Relaxed structures from a DFT study of SiHI adsorbed on Si-terminated PtSi(011) (axes b < a < c)

They can include metastable forms and reference structures, such as a clean host or a free molecule. Learned potentials proposed many of the starting structures, and made any amorphous part.

A slab (HIPt48Si49), relaxed in rev-vdW-DF2 with the first 48 atoms held:
99
Lattice="13.2958 0 0 -5.9615 11.8844 0 0 0 25" pbc="T T F"
Si 6.135 1.099 6
Si 12.101 1.52 6
Si 1.321 4.07 6
Si 7.286 4.491 6
Si -3.494 7.041 6
Si 2.472 7.462 6
Si 4.988 10.012 6
Si -2.342 10.433 6
Pt 3.877 0.831 6.859
Pt 8.06 2.352 6.859
Pt -0.938 3.802 6.859
Pt 3.245 5.323 6.859
Pt 7.544 6.773 6.859
Pt -1.569 8.294 6.859
Pt 2.729 9.744 6.859
Pt 6.912 11.265 6.859
Pt 10.164 0.376 7.21
Pt 1.167 1.826 7.21
Pt 5.35 3.347 7.21
Pt 9.648 4.797 7.21
Pt 0.535 6.318 7.21
Pt 4.834 7.768 7.21
Pt -4.279 9.289 7.21
Pt 0.019 10.739 7.21
Si 7.906 0.108 8.069
Si 10.422 2.658 8.069
Si 3.091 3.079 8.069
Si 5.607 5.629 8.069
Si -1.723 6.051 8.069
Si 0.793 8.601 8.069
Si 6.758 9.022 8.069
Si -4.021 11.572 8.069
Si 4.608 0.151 9.099
Si 7.124 2.701 9.099
Si -0.206 3.122 9.099
Si 2.31 5.672 9.099
Si 8.275 6.093 9.099
Si -2.505 8.643 9.099
Si 3.461 9.065 9.099
Si 5.977 11.615 9.099
Pt 0.567 0.984 9.958
Pt 4.866 2.433 9.958
Pt 9.049 3.955 9.958
Pt 0.051 5.405 9.958
Pt 4.234 6.926 9.958
Pt 8.533 8.376 9.958
Pt -0.58 9.897 9.958
Pt 3.719 11.347 9.958
Pt 6.94 0.503 10.24
Pt 11.17 1.96 10.294
Pt 2.14 3.448 10.267
Pt 6.361 4.938 10.265
Pt -2.673 6.417 10.268
Pt 1.535 7.891 10.252
Pt 5.813 9.383 10.254
Pt -3.27 10.876 10.258
Si 1.705 10.222 11.019
Si 2.836 1.3 11.11
Si 8.942 1.641 11.133
Si -1.97 4.273 11.13
Si 4.132 4.605 11.126
Si 6.525 7.238 11.111
Si 7.796 10.553 11.126
Si -0.694 7.576 11.161
Si -0.471 1.224 12.304
Si 5.533 1.666 12.269
Si 8.074 4.203 12.296
Si 0.7 4.617 12.302
Si 3.237 7.112 12.263
Si 9.234 7.598 12.303
Si -1.591 10.133 12.305
Si 4.394 10.555 12.285
Pt 0.399 11.355 12.918
Pt 1.531 2.429 13.036
Pt 5.74 3.952 13.049
Pt 5.219 8.352 13.008
Pt 2.45 9.287 13.027
Pt 10.048 5.429 13.059
Pt 0.886 6.91 13.087
Pt -3.905 9.899 13.064
Pt 3.573 0.437 13.183
Pt 10.498 0.921 13.165
Pt 7.853 1.922 13.218
Pt -1.262 3.379 13.216
Pt 3.02 4.859 13.21
Pt 7.259 6.367 13.195
Pt 6.686 10.815 13.209
Pt -1.754 7.894 13.302
Si 2.538 11.562 14.145
Si 1.292 0.185 14.161
Si 3.816 2.716 14.161
Si 9.766 3.16 14.187
Si -0.99 5.681 14.177
Si 4.972 6.107 14.155
Si 7.47 8.653 14.156
Si 0.266 9.176 14.166
Si 1.474 10.311 15.914
H 0.706 11.16 16.889
I 2.917 8.813 17.274

A slab (HIPt48Si49), relaxed in rev-vdW-DF2 with the first 48 atoms held:
99
Lattice="13.2958 0 0 -5.9615 11.8844 0 0 0 25" pbc="T T F"
Si 6.135 1.099 6
Si 12.101 1.52 6
Si 1.321 4.07 6
Si 7.286 4.491 6
Si -3.494 7.041 6
Si 2.472 7.462 6
Si 4.988 10.012 6
Si -2.342 10.433 6
Pt 3.877 0.831 6.859
Pt 8.06 2.352 6.859
Pt -0.938 3.802 6.859
Pt 3.245 5.323 6.859
Pt 7.544 6.773 6.859
Pt -1.569 8.294 6.859
Pt 2.729 9.744 6.859
Pt 6.912 11.265 6.859
Pt 10.164 0.376 7.21
Pt 1.167 1.826 7.21
Pt 5.35 3.347 7.21
Pt 9.648 4.797 7.21
Pt 0.535 6.318 7.21
Pt 4.834 7.768 7.21
Pt -4.279 9.289 7.21
Pt 0.019 10.739 7.21
Si 7.906 0.108 8.069
Si 10.422 2.658 8.069
Si 3.091 3.079 8.069
Si 5.607 5.629 8.069
Si -1.723 6.051 8.069
Si 0.793 8.601 8.069
Si 6.758 9.022 8.069
Si -4.021 11.572 8.069
Si 4.608 0.151 9.099
Si 7.124 2.701 9.099
Si -0.206 3.122 9.099
Si 2.31 5.672 9.099
Si 8.275 6.093 9.099
Si -2.505 8.643 9.099
Si 3.461 9.065 9.099
Si 5.977 11.615 9.099
Pt 0.567 0.984 9.958
Pt 4.866 2.433 9.958
Pt 9.049 3.955 9.958
Pt 0.051 5.405 9.958
Pt 4.234 6.926 9.958
Pt 8.533 8.376 9.958
Pt -0.58 9.897 9.958
Pt 3.719 11.347 9.958
Pt 6.951 0.47 10.263
Pt 11.176 1.972 10.267
Pt 2.139 3.434 10.261
Pt 6.364 4.94 10.278
Pt -2.676 6.416 10.266
Pt 1.546 7.914 10.258
Pt 5.804 9.383 10.279
Pt -3.27 10.878 10.251
Si 2.853 1.286 11.12
Si 8.946 1.634 11.121
Si -1.978 4.272 11.126
Si 4.112 4.641 11.108
Si 6.525 7.243 11.125
Si -0.687 7.587 11.119
Si 1.7 10.213 11.125
Si 7.798 10.555 11.128
Si -0.45 1.206 12.294
Si 5.565 1.643 12.273
Si 8.043 4.204 12.272
Si 0.676 4.604 12.279
Si 3.233 7.153 12.275
Si 9.217 7.613 12.276
Si -1.568 10.15 12.296
Si 4.386 10.548 12.29
Pt 10.524 0.979 13.045
Pt 1.527 2.395 13.026
Pt 10.015 5.409 13.042
Pt 0.888 6.934 13.015
Pt -3.888 9.921 13.04
Pt 5.712 3.983 13.053
Pt 5.202 8.335 13.074
Pt 0.414 11.344 13.056
Pt 3.601 0.445 13.232
Pt 7.84 1.919 13.201
Pt -1.255 3.387 13.206
Pt 2.935 4.875 13.232
Pt 7.302 6.404 13.221
Pt -1.796 7.852 13.203
Pt 2.439 9.335 13.206
Pt 6.677 10.79 13.205
Si 3.837 2.741 14.054
Si 1.288 0.157 14.172
Si 9.772 3.158 14.178
Si -1.016 5.685 14.157
Si 5.102 6.141 14.206
Si 7.519 8.685 14.188
Si 0.154 9.081 14.168
Si 2.677 11.634 14.169
Si 3.289 5.521 15.519
H 2.527 6.398 16.46
I 3.941 3.473 16.907

A slab (HIPt48Si49), relaxed in rev-vdW-DF2 with the first 48 atoms held:
99
Lattice="13.2958 0 0 -5.9615 11.8844 0 0 0 25" pbc="T T F"
Si 6.135 1.099 6
Si 12.101 1.52 6
Si 1.321 4.07 6
Si 7.286 4.491 6
Si -3.494 7.041 6
Si 2.472 7.462 6
Si 4.988 10.012 6
Si -2.342 10.433 6
Pt 3.877 0.831 6.859
Pt 8.06 2.352 6.859
Pt -0.938 3.802 6.859
Pt 3.245 5.323 6.859
Pt 7.544 6.773 6.859
Pt -1.569 8.294 6.859
Pt 2.729 9.744 6.859
Pt 6.912 11.265 6.859
Pt 10.164 0.376 7.21
Pt 1.167 1.826 7.21
Pt 5.35 3.347 7.21
Pt 9.648 4.797 7.21
Pt 0.535 6.318 7.21
Pt 4.834 7.768 7.21
Pt -4.279 9.289 7.21
Pt 0.019 10.739 7.21
Si 7.906 0.108 8.069
Si 10.422 2.658 8.069
Si 3.091 3.079 8.069
Si 5.607 5.629 8.069
Si -1.723 6.051 8.069
Si 0.793 8.601 8.069
Si 6.758 9.022 8.069
Si -4.021 11.572 8.069
Si 4.608 0.151 9.099
Si 7.124 2.701 9.099
Si -0.206 3.122 9.099
Si 2.31 5.672 9.099
Si 8.275 6.093 9.099
Si -2.505 8.643 9.099
Si 3.461 9.065 9.099
Si 5.977 11.615 9.099
Pt 0.567 0.984 9.958
Pt 4.866 2.433 9.958
Pt 9.049 3.955 9.958
Pt 0.051 5.405 9.958
Pt 4.234 6.926 9.958
Pt 8.533 8.376 9.958
Pt -0.58 9.897 9.958
Pt 3.719 11.347 9.958
Pt 6.944 0.47 10.271
Pt 11.166 1.953 10.33
Pt 2.141 3.445 10.271
Pt 6.36 4.943 10.262
Pt -2.676 6.407 10.263
Pt 1.546 7.913 10.259
Pt 5.803 9.385 10.255
Pt -3.262 10.886 10.268
Si 2.846 1.302 11.122
Si 8.916 1.666 11.104
Si -1.962 4.273 11.129
Si 4.129 4.618 11.12
Si 6.51 7.248 11.12
Si -0.687 7.584 11.121
Si 1.701 10.21 11.109
Si 7.801 10.549 11.109
Si -0.38 1.247 12.269
Si 5.541 1.656 12.268
Si 8.032 4.216 12.274
Si 0.738 4.64 12.298
Si 3.247 7.186 12.29
Si 9.201 7.593 12.294
Si -1.58 10.127 12.285
Si 4.395 10.581 12.277
Pt 5.723 3.96 13.04
Pt 0.931 6.957 13.033
Pt 5.209 8.395 13.049
Pt -3.888 9.9 13.047
Pt 10.661 1 13.125
Pt 1.575 2.447 13.057
Pt 10.023 5.405 13.053
Pt 0.359 11.339 13.082
Pt 3.602 0.439 13.199
Pt 7.847 1.903 13.204
Pt -1.193 3.444 13.21
Pt 3.035 4.889 13.207
Pt 7.235 6.383 13.203
Pt -1.792 7.837 13.204
Pt 2.434 9.385 13.212
Pt 6.729 10.811 13.196
Si 9.771 3.163 14.098
Si 1.329 0.186 14.166
Si 3.839 2.731 14.171
Si -0.974 5.72 14.196
Si 4.964 6.133 14.175
Si 7.498 8.661 14.168
Si 0.139 9.068 14.179
Si 2.508 11.646 14.209
Si 10.414 0.209 15.39
H 5.243 11.007 16.04
I 10.243 2.01 17.118

A slab (HIPt48Si49), relaxed in rev-vdW-DF2 with the first 48 atoms held:
99
Lattice="13.2958 0 0 -5.9615 11.8844 0 0 0 25" pbc="T T F"
Si 6.135 1.099 6
Si 12.101 1.52 6
Si 1.321 4.07 6
Si 7.286 4.491 6
Si -3.494 7.041 6
Si 2.472 7.462 6
Si 4.988 10.012 6
Si -2.342 10.433 6
Pt 3.877 0.831 6.859
Pt 8.06 2.352 6.859
Pt -0.938 3.802 6.859
Pt 3.245 5.323 6.859
Pt 7.544 6.773 6.859
Pt -1.569 8.294 6.859
Pt 2.729 9.744 6.859
Pt 6.912 11.265 6.859
Pt 10.164 0.376 7.21
Pt 1.167 1.826 7.21
Pt 5.35 3.347 7.21
Pt 9.648 4.797 7.21
Pt 0.535 6.318 7.21
Pt 4.834 7.768 7.21
Pt -4.279 9.289 7.21
Pt 0.019 10.739 7.21
Si 7.906 0.108 8.069
Si 10.422 2.658 8.069
Si 3.091 3.079 8.069
Si 5.607 5.629 8.069
Si -1.723 6.051 8.069
Si 0.793 8.601 8.069
Si 6.758 9.022 8.069
Si -4.021 11.572 8.069
Si 4.608 0.151 9.099
Si 7.124 2.701 9.099
Si -0.206 3.122 9.099
Si 2.31 5.672 9.099
Si 8.275 6.093 9.099
Si -2.505 8.643 9.099
Si 3.461 9.065 9.099
Si 5.977 11.615 9.099
Pt 0.567 0.984 9.958
Pt 4.866 2.433 9.958
Pt 9.049 3.955 9.958
Pt 0.051 5.405 9.958
Pt 4.234 6.926 9.958
Pt 8.533 8.376 9.958
Pt -0.58 9.897 9.958
Pt 3.719 11.347 9.958
Pt 6.391 4.949 10.225
Pt 6.948 0.467 10.259
Pt 11.177 1.971 10.268
Pt 2.128 3.428 10.263
Pt -2.679 6.413 10.266
Pt 1.542 7.915 10.256
Pt 5.797 9.378 10.294
Pt -3.269 10.886 10.269
Si 4.123 4.631 11.024
Si 8.946 1.631 11.111
Si -1.974 4.271 11.122
Si 6.51 7.245 11.133
Si -0.695 7.591 11.11
Si 1.698 10.212 11.124
Si 7.796 10.552 11.13
Si 2.841 1.291 11.161
Si -0.42 1.203 12.301
Si 5.534 1.622 12.304
Si 8.067 4.198 12.268
Si 0.675 4.592 12.261
Si 3.227 7.163 12.294
Si 9.188 7.607 12.296
Si -1.588 10.168 12.299
Si 4.405 10.517 12.309
Pt 5.727 3.953 12.865
Pt 10.549 0.964 13.039
Pt 10.018 5.409 13.048
Pt 0.884 6.918 13.012
Pt 1.536 2.397 13.104
Pt 2.967 4.864 13.056
Pt -3.89 9.921 13.057
Pt 0.4 11.338 13.066
Pt 7.847 1.891 13.185
Pt -1.242 3.387 13.203
Pt 7.243 6.385 13.211
Pt -1.805 7.851 13.191
Pt 5.171 8.304 13.177
Pt 2.429 9.333 13.207
Pt 6.687 10.78 13.219
Pt 3.604 0.482 13.298
Si 1.287 0.165 14.179
Si 3.852 2.864 14.168
Si 9.777 3.137 14.15
Si -1.013 5.693 14.153
Si 4.96 5.93 14.163
Si 7.502 8.647 14.185
Si 0.143 9.067 14.154
Si 2.684 11.626 14.162
Si 4.541 4.341 15.935
H 3.533 4.643 17.008
I 6.64 3.741 17.134

A slab (HIPt48Si49), relaxed in rev-vdW-DF2 with the first 48 atoms held:
99
Lattice="13.2958 0 0 -5.9615 11.8844 0 0 0 25" pbc="T T F"
Si 6.135 1.099 6
Si 12.101 1.52 6
Si 1.321 4.07 6
Si 7.286 4.491 6
Si -3.494 7.041 6
Si 2.472 7.462 6
Si 4.988 10.012 6
Si -2.342 10.433 6
Pt 3.877 0.831 6.859
Pt 8.06 2.352 6.859
Pt -0.938 3.802 6.859
Pt 3.245 5.323 6.859
Pt 7.544 6.773 6.859
Pt -1.569 8.294 6.859
Pt 2.729 9.744 6.859
Pt 6.912 11.265 6.859
Pt 10.164 0.376 7.21
Pt 1.167 1.826 7.21
Pt 5.35 3.347 7.21
Pt 9.648 4.797 7.21
Pt 0.535 6.318 7.21
Pt 4.834 7.768 7.21
Pt -4.279 9.289 7.21
Pt 0.019 10.739 7.21
Si 7.906 0.108 8.069
Si 10.422 2.658 8.069
Si 3.091 3.079 8.069
Si 5.607 5.629 8.069
Si -1.723 6.051 8.069
Si 0.793 8.601 8.069
Si 6.758 9.022 8.069
Si -4.021 11.572 8.069
Si 4.608 0.151 9.099
Si 7.124 2.701 9.099
Si -0.206 3.122 9.099
Si 2.31 5.672 9.099
Si 8.275 6.093 9.099
Si -2.505 8.643 9.099
Si 3.461 9.065 9.099
Si 5.977 11.615 9.099
Pt 0.567 0.984 9.958
Pt 4.866 2.433 9.958
Pt 9.049 3.955 9.958
Pt 0.051 5.405 9.958
Pt 4.234 6.926 9.958
Pt 8.533 8.376 9.958
Pt -0.58 9.897 9.958
Pt 3.719 11.347 9.958
Pt -3.268 10.894 10.232
Pt 6.959 0.467 10.277
Pt 11.177 1.962 10.254
Pt 2.14 3.448 10.266
Pt 6.361 4.944 10.262
Pt -2.656 6.418 10.275
Pt 1.538 7.912 10.263
Pt 5.8 9.393 10.288
Si 2.855 1.302 11.119
Si 8.958 1.625 11.132
Si -1.941 4.259 11.119
Si 4.132 4.61 11.123
Si 6.486 7.246 11.121
Si 1.717 10.205 11.122
Si 7.779 10.583 11.116
Si -0.695 7.596 11.215
Si 9.231 7.54 12.2
Si -0.407 1.202 12.315
Si 5.568 1.625 12.295
Si 8.057 4.155 12.281
Si 0.735 4.617 12.293
Si 3.266 7.163 12.309
Si -1.524 10.107 12.273
Si 4.451 10.523 12.306
Pt -3.844 9.899 12.887
Pt 10.578 0.953 13.038
Pt 1.571 2.42 13.045
Pt 5.742 3.939 13.027
Pt 10.04 5.356 12.982
Pt 0.9 6.939 13.049
Pt 5.253 8.329 13.141
Pt 0.432 11.31 13.067
Pt 3.619 0.422 13.189
Pt 7.864 1.868 13.218
Pt -1.207 3.392 13.211
Pt 3.034 4.868 13.205
Pt 7.268 6.343 13.162
Pt 2.483 9.336 13.203
Pt 6.764 10.778 13.268
Pt -1.868 7.845 13.49
Si 1.358 0.149 14.138
Si 7.634 8.612 14.149
Si 3.843 2.712 14.175
Si 9.805 3.129 14.154
Si -0.959 5.663 14.239
Si 4.992 6.076 14.172
Si 0.187 9.089 14.169
Si 2.725 11.62 14.202
Si -3.531 8.256 15.281
H -3.237 9.412 16.188
I 9.583 6.318 16.901
